Relaxed structures: Im-3m Mo(100) on R-3m Ba3V2O8(01-12)

9 cells of Mo(100) on 2 of Ba3V2O8(01-12), with [031] along [20-2-1]; the film is strained by +3.5% and −2.4% in the plane and −0.2% along its normal. The learned potential PET-MAD placed the film on the substrate, for up to three pairs of terminations. DFT then relaxed up to 6 Å on each side of the interface, with the rest of the substrate held and the rest of the film rigid, and the same atoms of each slab alone.

The interface (Ba24Mo72O64V16), relaxed in r2SCAN+rVV10:
176
Lattice="5.7508 7.8337 0 -5.7508 7.8337 0 0 0 44.8" pbc="T T F"
O -0.013 6.183 7.192
O -0.013 14.017 7.192
Ba -2.883 5.485 7.761
Ba 2.868 5.485 7.761
O -0.033 1.034 8.001
O -0.033 8.868 8.001
V -0.01 7.279 8.483
V -0.01 15.112 8.483
O 1.462 3.849 9.293
O -1.462 3.852 9.297
O -1.462 11.685 9.297
O 1.462 11.683 9.293
O -4.303 7.022 9.43
O 1.448 7.022 9.43
O -1.448 7.007 9.452
O 4.303 7.007 9.452
Ba -2.868 9.367 9.522
Ba 2.883 9.367 9.522
V 0 3.64 10.169
V 0 11.474 10.169
O 0.001 2.114 10.928
O 0.001 9.947 10.928
Ba -2.874 5.387 11.277
Ba 2.877 5.387 11.277
O 0 4.824 11.416
O 0 12.658 11.416
O -2.877 8.113 11.848
O 2.874 8.113 11.848
Ba 0.001 7.557 12.006
Ba 0.001 15.391 12.006
O -2.874 10.846 12.346
O 2.877 10.846 12.346
V -2.875 9.316 13.071
V 2.875 9.316 13.071
O -4.274 5.928 13.765
O -1.476 5.928 13.765
O 1.476 5.928 13.765
O 4.274 5.927 13.765
Ba 0 3.612 13.908
Ba 0 11.446 13.908
O -4.274 9.13 14.05
O -1.476 9.13 14.05
O 1.476 9.13 14.05
O 4.275 9.13 14.05
V -2.875 5.742 14.744
V 2.875 5.742 14.744
O -2.875 4.199 15.466
O 2.875 4.199 15.466
Ba 0 7.494 15.757
Ba 0 15.327 15.757
O -2.875 6.955 15.96
O 2.875 6.955 15.96
O 0 2.38 16.366
O 0 10.214 16.366
Ba -2.875 9.675 16.569
Ba 2.875 9.675 16.569
O 0 5.136 16.86
O 0 12.97 16.86
V 0 3.593 17.582
V 0 11.427 17.582
O -4.352 8.038 18.276
O -1.399 8.038 18.276
O 1.399 8.038 18.276
O 4.352 8.038 18.276
Ba -2.875 5.723 18.419
Ba 2.875 5.723 18.419
O -1.399 3.407 18.561
O 1.399 3.407 18.561
O -1.399 11.241 18.561
O 1.399 11.241 18.561
V 0 0.019 19.255
V 0 7.852 19.255
O 0.007 6.291 19.912
O 0.02 14.127 19.922
Ba -2.887 9.588 20.348
Ba 2.861 9.567 20.367
O 0.029 1.204 20.506
O -0.013 9.037 20.509
O -2.931 4.425 20.826
O 2.875 4.441 20.872
Ba 0.017 3.953 20.988
Ba -0.046 11.785 20.98
O -2.821 7.189 21.284
O 3.038 7.188 21.296
V -2.89 5.655 22.021
V 2.896 5.683 22.075
O -1.472 2.17 22.912
O -1.44 5.427 22.878
O 1.409 5.583 22.907
O 1.407 13.357 22.904
Ba -0.02 15.577 22.906
Ba -0.223 7.758 22.951
O 1.589 9.728 23.045
O -1.482 10.16 23.034
O -1.435 13.296 22.993
O 1.528 2.169 23.055
V 2.99 9.787 24.029
V -2.845 9.888 24.08
Ba -0.002 3.969 24.418
Ba 0.17 11.72 24.407
O -2.602 8.173 24.556
O 2.883 11.367 24.82
O 3.464 8.315 25.002
O -2.921 11.383 25.166
Mo -2.245 8.202 26.517
Mo 2.22 7.541 26.551
Mo 4.68 8.862 26.723
Mo 1.67 2.76 26.792
Mo 0.179 9.358 26.798
Mo 2.853 11.562 26.797
Mo -1.893 12.393 26.771
Mo -0.272 5.643 26.895
Mo 0.925 14.209 26.853
Mo 0.584 12.002 28.15
Mo -0.683 3.273 28.163
Mo 1.879 5.066 28.198
Mo -2.587 5.911 28.157
Mo 4.442 6.771 28.157
Mo -4.501 8.481 28.189
Mo 2.492 9.396 28.214
Mo -1.97 10.249 28.22
Mo -0.056 7.584 28.355
Mo 1.544 2.84 29.824
Mo 2.223 7.189 29.816
Mo -2.307 8.067 29.836
Mo 4.75 8.947 29.812
Mo 0.279 9.829 29.823
Mo 2.826 11.569 29.849
Mo -1.634 12.429 29.83
Mo 0.913 14.15 29.825
Mo -0.373 5.426 29.873
Mo -0.686 3.276 31.336
Mo 1.877 5.026 31.341
Mo -2.599 5.896 31.336
Mo 4.439 6.765 31.331
Mo -4.522 8.506 31.341
Mo 2.51 9.382 31.342
Mo -1.971 10.251 31.347
Mo 0.587 11.983 31.329
Mo -0.04 7.637 31.376
Mo 1.552 2.847 32.941
Mo -0.365 5.458 32.941
Mo 2.191 7.199 32.941
Mo -2.281 8.069 32.941
Mo 4.747 8.94 32.941
Mo 0.274 9.81 32.941
Mo 2.83 11.551 32.941
Mo -1.643 12.421 32.941
Mo 0.913 14.162 32.941
Mo -0.684 3.283 34.469
Mo 1.872 5.024 34.469
Mo -2.601 5.894 34.469
Mo 4.428 6.765 34.469
Mo -0.045 7.635 34.469
Mo -4.518 8.505 34.469
Mo 2.511 9.376 34.469
Mo -1.962 10.246 34.469
Mo 0.594 11.987 34.469
Mo 1.557 2.846 36.125
Mo -0.36 5.457 36.125
Mo 2.196 7.198 36.125
Mo -2.277 8.069 36.125
Mo 4.752 8.939 36.125
Mo 0.279 9.809 36.125
Mo 2.834 11.55 36.125
Mo -1.638 12.421 36.125
Mo 0.918 14.162 36.125
Mo -0.674 3.282 37.47
Mo 1.882 5.023 37.47
Mo -2.591 5.893 37.47
Mo 4.438 6.764 37.47
Mo -0.035 7.634 37.47
Mo -4.508 8.505 37.47
Mo 2.521 9.375 37.47
Mo -1.952 10.245 37.47
Mo 0.604 11.986 37.47

The strained slab of Im-3m Mo(100) alone (Mo72), relaxed in r2SCAN+rVV10:
72
Lattice="5.7508 7.8337 0 -5.7508 7.8337 0 0 0 24" pbc="T T F"
Mo 1.365 2.835 6.733
Mo -0.79 5.593 6.686
Mo 2.106 7.07 6.713
Mo -2.214 7.947 6.687
Mo 4.335 9.037 6.704
Mo -0.135 9.933 6.686
Mo 2.872 11.438 6.686
Mo -1.643 12.357 6.717
Mo 0.659 14.29 6.722
Mo -0.843 3.276 8.097
Mo 1.699 5 8.077
Mo -2.808 5.898 8.108
Mo 4.246 6.767 8.075
Mo -0.207 7.639 8.109
Mo -4.712 8.529 8.082
Mo 2.313 9.363 8.097
Mo -2.176 10.261 8.095
Mo 0.412 12.013 8.092
Mo -0.552 5.473 9.699
Mo 2.012 7.19 9.731
Mo -2.464 8.063 9.699
Mo 4.555 8.945 9.706
Mo 0.08 9.831 9.712
Mo 2.652 11.541 9.709
Mo -1.824 12.427 9.712
Mo 0.724 14.177 9.735
Mo 1.367 2.85 9.75
Mo -0.869 3.289 11.238
Mo 1.683 5.024 11.234
Mo -2.794 5.9 11.24
Mo 4.241 6.769 11.238
Mo -0.223 7.636 11.239
Mo -4.703 8.511 11.235
Mo 2.317 9.378 11.236
Mo -2.149 10.246 11.238
Mo 0.414 11.993 11.236
Mo 1.366 2.851 12.83
Mo -0.551 5.463 12.83
Mo 2.005 7.203 12.83
Mo -2.468 8.074 12.83
Mo 4.561 8.944 12.83
Mo 0.088 9.815 12.83
Mo 2.644 11.555 12.83
Mo -1.829 12.426 12.83
Mo 0.727 14.167 12.83
Mo -0.87 3.287 14.358
Mo 1.686 5.028 14.358
Mo -2.787 5.899 14.358
Mo 4.241 6.769 14.358
Mo -0.231 7.639 14.358
Mo -4.704 8.51 14.358
Mo 2.325 9.38 14.358
Mo -2.148 10.251 14.358
Mo 0.408 11.992 14.358
Mo 1.37 2.851 16.014
Mo -0.547 5.462 16.014
Mo 2.009 7.203 16.014
Mo -2.464 8.073 16.014
Mo 4.565 8.944 16.014
Mo 0.092 9.814 16.014
Mo 2.648 11.555 16.014
Mo -1.825 12.425 16.014
Mo 0.731 14.166 16.014
Mo -0.86 3.286 17.359
Mo 1.696 5.027 17.359
Mo -2.777 5.898 17.359
Mo 4.251 6.768 17.359
Mo -0.221 7.638 17.359
Mo -4.694 8.509 17.359
Mo 2.334 9.379 17.359
Mo -2.138 10.25 17.359
Mo 0.418 11.991 17.359
